Relaxed crystal structures

Au2ICl (Cmme), relaxed in r2SCAN+rVV10:
{"group": "Cmme", "cell": {"a": 6.115, "b": 5.915, "c": 12.494}, "sites": [["Au", "4c", 0, 0, 0], ["Au", "4f", 0.25, 0.25, 0.5], ["I", "4g", 0, 0.25, 0.1737], ["Cl", "4g", 0, 0.25, 0.6409]]}

Au3I2Br (Cmme), relaxed in r2SCAN+rVV10:
{"group": "Cmme", "cell": {"a": 6.058, "b": 5.87, "c": 20.533}, "sites": [["Au", "8m", 0, -0.0008, 0.1757], ["Au", "4f", 0.25, 0.25, 0.5], ["I", "4g", 0, 0.25, 0.282], ["I", "4g", 0, 0.25, 0.9311], ["Br", "4g", 0, 0.25, 0.5952]]}

Au3I2Cl (Cmme), relaxed in r2SCAN+rVV10:
{"group": "Cmme", "cell": {"a": 6.125, "b": 5.875, "c": 19.717}, "sites": [["Au", "8m", 0, -0.0012, 0.1823], ["Au", "4f", 0.25, 0.25, 0.5], ["I", "4g", 0, 0.25, 0.2926], ["I", "4g", 0, 0.25, 0.9287], ["Cl", "4g", 0, 0.25, 0.5893]]}
